Relaxed surfaces of La5Ta2O12 (C2/m)

Miller indices refer to the conventional cell with roughly a = 13.0 Å, b = 6.1 Å, c = 7.9 Å, beta = 107.4°. A slab's termination, or an adsorbate's site, needn't be the most stable one. Unless it was free, the lattice is the bulk crystal's, which may come from another functional.

A (11-2) slab (40 La, 96 O and 16 Ta atoms), relaxed in r2SCAN with the first 72 atoms held:
152
Lattice="12.5406 0 0 -0.177 14.3526 0 0 0 27.9706" pbc="T T F"
O 8.227 0.235 11.506
O 10.147 3.59 11.516
O 1.959 3.773 11.481
O 3.886 7.171 11.467
O 8.138 7.411 11.506
O 10.059 10.766 11.516
O 1.87 10.949 11.481
O 3.797 14.348 11.467
Ta 2.807 5.538 11.559
Ta 2.719 12.714 11.559
O 4.621 4.492 11.821
O 4.533 11.668 11.821
La 12.356 2.855 12.238
La 9.91 5.882 12.248
La 12.268 10.031 12.238
La 9.821 13.059 12.248
La 8.072 2.548 12.334
La 7.984 9.724 12.334
La 3.789 2.241 12.431
La 6.146 6.389 12.421
La 3.7 9.417 12.431
La 6.058 13.566 12.421
O 11.523 0.603 12.848
O 11.435 7.779 12.848
Ta 0.709 6.734 13.11
Ta 0.62 13.91 13.11
O 1.646 1.323 13.188
O 5.998 1.505 13.153
O 7.918 4.861 13.163
O 12.171 5.1 13.202
O 1.557 8.499 13.188
O 5.909 8.682 13.153
O 7.83 12.037 13.163
O 12.082 12.277 13.202
O 2.445 5.769 13.547
O 2.356 12.945 13.547
O 9.232 1.874 14.423
O 9.144 9.051 14.423
O 12.047 2.543 14.768
O 3.758 2.782 14.807
O 5.679 6.138 14.818
O 10.031 6.32 14.783
O 11.958 9.719 14.768
O 3.67 9.958 14.807
O 5.591 13.314 14.818
O 9.943 13.497 14.783
Ta 10.968 0.909 14.861
Ta 10.879 8.085 14.861
O 0.153 7.04 15.123
O 0.065 14.216 15.123
La 5.53 1.254 15.55
La 7.888 5.402 15.539
La 5.442 8.43 15.55
La 7.799 12.579 15.539
La 3.604 5.095 15.636
La 3.516 12.272 15.636
La 1.767 1.761 15.722
La 11.861 4.788 15.733
La 1.678 8.937 15.722
La 11.773 11.965 15.733
O 7.055 3.151 16.15
O 6.967 10.327 16.15
Ta 8.87 2.105 16.411
Ta 8.781 9.282 16.411
O 3.538 0.232 16.465
O 7.791 0.472 16.504
O 9.718 3.87 16.489
O 1.529 4.053 16.455
O 3.45 7.408 16.465
O 7.702 7.648 16.504
O 9.629 11.047 16.489
O 1.441 11.229 16.455
O 5.617 3.882 8.025
O 5.529 11.058 8.024
O 8.382 4.501 8.14
O 8.294 11.677 8.14
O 6.491 1.223 8.154
O 6.403 8.399 8.154
O 2.11 1.027 8.368
O 0.058 4.795 8.404
O 2.021 8.203 8.368
O -0.03 11.971 8.404
Ta 7.292 2.962 8.548
Ta 7.204 10.138 8.548
O 8.959 1.956 8.807
O 8.871 9.133 8.807
La 4.276 0.476 8.969
La 1.713 3.269 8.992
La 4.187 7.653 8.969
La 1.624 10.446 8.992
La 10.57 3.809 9.139
La 8.151 6.864 9.133
La 0.059 7.025 9.133
La 10.481 10.985 9.139
La 8.063 14.04 9.133
La -0.03 14.202 9.133
O 3.295 5.295 9.352
O 3.206 12.471 9.352
Ta 4.953 4.348 9.806
O 10.332 6.115 9.809
Ta 4.865 11.524 9.806
O 10.244 13.291 9.809
O 12.357 2.245 9.855
O 4.032 2.593 9.936
O 5.973 6.014 9.892
O 12.269 9.421 9.855
O 3.943 9.769 9.936
O 5.884 13.19 9.892
O 6.795 3.291 10.33
O 6.707 10.467 10.33
O 0.989 6.539 11.129
O 0.9 13.715 11.129
O 10.688 1.104 16.842
O 10.599 8.28 16.842
O 4.882 4.352 17.641
O 4.793 11.528 17.641
O 7.645 5.05 18.034
O 7.556 12.227 18.034
O 5.704 1.629 18.079
O 11.86 5.398 18.115
O 5.615 8.806 18.079
O 11.772 12.575 18.115
O 1.344 1.528 18.161
Ta 6.723 3.295 18.165
O 1.256 8.705 18.161
Ta 6.635 10.471 18.165
O 8.382 2.348 18.619
O 8.293 9.525 18.619
La 11.618 0.618 18.838
La 3.526 0.779 18.837
La 1.107 3.834 18.832
La 11.529 7.794 18.838
La 3.437 7.955 18.837
La 1.019 11.011 18.832
La 9.964 4.373 18.979
La 7.401 7.167 19.001
La 9.876 11.55 18.979
La 7.313 14.343 19.001
O 2.717 5.687 19.164
O 2.629 12.863 19.164
Ta 4.384 4.681 19.423
Ta 4.296 11.857 19.423
O 11.619 2.848 19.566
O 9.567 6.616 19.603
O 11.53 10.024 19.566
O 9.479 13.793 19.603
O 3.295 3.142 19.831
O 5.185 6.42 19.817
O 3.206 10.318 19.831
O 5.097 13.597 19.817
O 6.059 3.761 19.946
O 5.971 10.937 19.946

A (001) slab (20 La, 48 O and 8 Ta atoms), relaxed in r2SCAN with the first 32 atoms held:
76
Lattice="7.1768 0 0 -1.9718 11.0604 0 0 0 29.3022" pbc="T T F"
O 5.104 2.736 12.034
O -0.826 5.383 12.034
O 0.53 8.266 12.034
O 1.776 10.914 12.034
Ta 6.725 1.799 12.616
Ta 0.928 4.732 12.616
Ta 2.15 7.329 12.616
Ta 3.531 10.262 12.616
O 1.302 1.147 13.197
O 2.548 3.795 13.197
O 3.905 6.678 13.197
O 5.151 9.326 13.197
O -0.14 3.443 13.901
La 4.796 4.498 13.877
O 2.463 8.973 13.901
La 0.222 10.028 13.877
O 5.738 0.677 13.996
O 1.164 6.207 13.996
La 1.739 2.559 15.306
La 4.341 8.089 15.306
O 2.736 0.405 15.769
O 4.034 3.164 15.769
O 5.338 5.935 15.769
O -0.54 8.694 15.769
La 5.05 1.001 16.359
La 0.476 6.531 16.359
O 0.188 1.596 16.948
O 1.493 4.368 16.949
O 2.791 7.126 16.948
O 4.095 9.898 16.949
La 3.788 4.972 17.411
La -0.787 10.503 17.411
La 3.958 1.535 7.914
La -0.628 7.031 7.912
O 6.065 2.043 8.479
O 0.319 5.086 8.484
O 1.485 7.574 8.461
O 2.919 10.617 8.456
La 7.104 0.03 8.999
La 2.539 5.564 8.979
O 2.324 0.63 9.381
O 3.6 3.333 9.405
O 4.932 6.163 9.405
O -0.976 8.867 9.381
La 5.957 3.952 9.844
La 1.385 9.48 9.825
O 6.527 0.306 11.255
O 0.625 3.081 11.33
O 1.951 5.837 11.254
O 3.229 8.615 11.327
La 2.866 2.028 11.356
La 5.471 7.559 11.357
O 4.248 1.377 18.729
La 0.738 3.032 18.832
O 5.681 4.142 18.824
O -0.323 6.909 18.818
La 3.345 8.557 18.841
O 1.06 9.571 18.829
O 1.581 0.832 19.523
O 2.971 3.782 19.521
O 4.176 6.366 19.539
O -1.615 9.315 19.541
Ta 3.405 0.197 20.163
Ta 4.62 2.778 20.158
Ta 5.978 5.646 20.185
Ta 0.093 8.385 20.187
O 6.366 2.076 20.537
O 3.088 10.366 20.546
O 0.494 4.816 20.567
O 1.805 7.609 20.579
La 2.635 5.508 21.094
La -1.94 11.051 21.087
O 3.595 1.689 21.441
O 4.854 4.496 21.353
O -0.917 7.184 21.355
O 0.255 9.987 21.356

A (11-1) slab (20 La, 48 O and 8 Ta atoms), relaxed in r2SCAN with the first 38 atoms held:
76
Lattice="7.1768 0 0 2.4479 8.7501 0 0 0 33.2495" pbc="T T F"
La 1.718 1.792 12.552
O 8.132 4.101 12.713
O 5.72 8.506 12.748
O 8.461 7.58 12.759
Ta 5.026 0.591 13.004
O 3.959 2.358 13.442
O 4.287 5.922 13.444
O 6.647 1.574 13.504
La 5.837 4.018 13.47
La 1.972 5.725 14.259
O 2.026 1.127 15.014
La 5.283 7.433 15.048
O 4.714 0.343 15.076
O 6.834 5.529 15.074
Ta 3.646 2.11 15.514
O 5.401 2.945 15.77
O 2.659 3.871 15.759
O 2.988 7.35 15.805
La 6.955 0.909 15.966
La 6.292 4.654 17.283
O 5.53 6.964 17.445
O 3.411 1.692 17.49
O 7.846 2.619 17.48
Ta 2.424 3.454 17.736
O 6.413 0.034 18.176
O 4.044 4.437 18.236
O 8.533 5.221 18.173
La 3.234 6.881 18.202
La 6.546 8.588 18.991
O 6.6 3.99 19.745
La 7.41 1.545 19.779
O 2.111 3.205 19.808
O 4.231 8.392 19.805
Ta 8.22 4.972 20.245
O 5.115 1.463 20.536
O 2.798 5.807 20.501
O 7.233 6.734 20.491
La 4.352 3.772 20.698
O 8.535 6.354 7.208
La 6.806 7.932 7.858
O 4.37 7.63 7.998
O 3.607 1.252 8.145
O 3.611 4.848 8.27
Ta 2.855 6.522 8.283
La 1.261 1.314 8.775
O 8.964 8.487 8.755
O 6.926 3.055 8.936
La 4.601 2.962 9.448
O 7.003 7.152 10.14
O 2.512 6.373 10.211
O 2.238 2.71 10.392
La 7.887 4.578 10.363
Ta 8.616 8.185 10.794
O 0.843 0.12 10.966
O 5.197 1.17 11.048
O 5.618 4.628 11.114
La 4.8 6.815 11.306
La 3.718 7.499 21.944
O 0.452 0.936 22.136
O 8.049 4.393 22.202
O 5.227 5.444 22.283
Ta 7.079 6.129 22.455
La 5.36 0.986 22.886
O 3.832 2.854 22.858
O 6.006 7.94 23.039
O 8.692 7.162 23.109
La 1.469 2.601 23.802
O 6.321 2.509 24.313
La 4.809 4.249 24.475
O 6.73 5.826 24.495
O 2.459 0.716 24.979
Ta 5.663 7.792 24.966
O 2.463 4.312 25.105
O 4.148 6.684 25.251
La 8.889 6.382 25.392
O 7.159 7.96 26.041
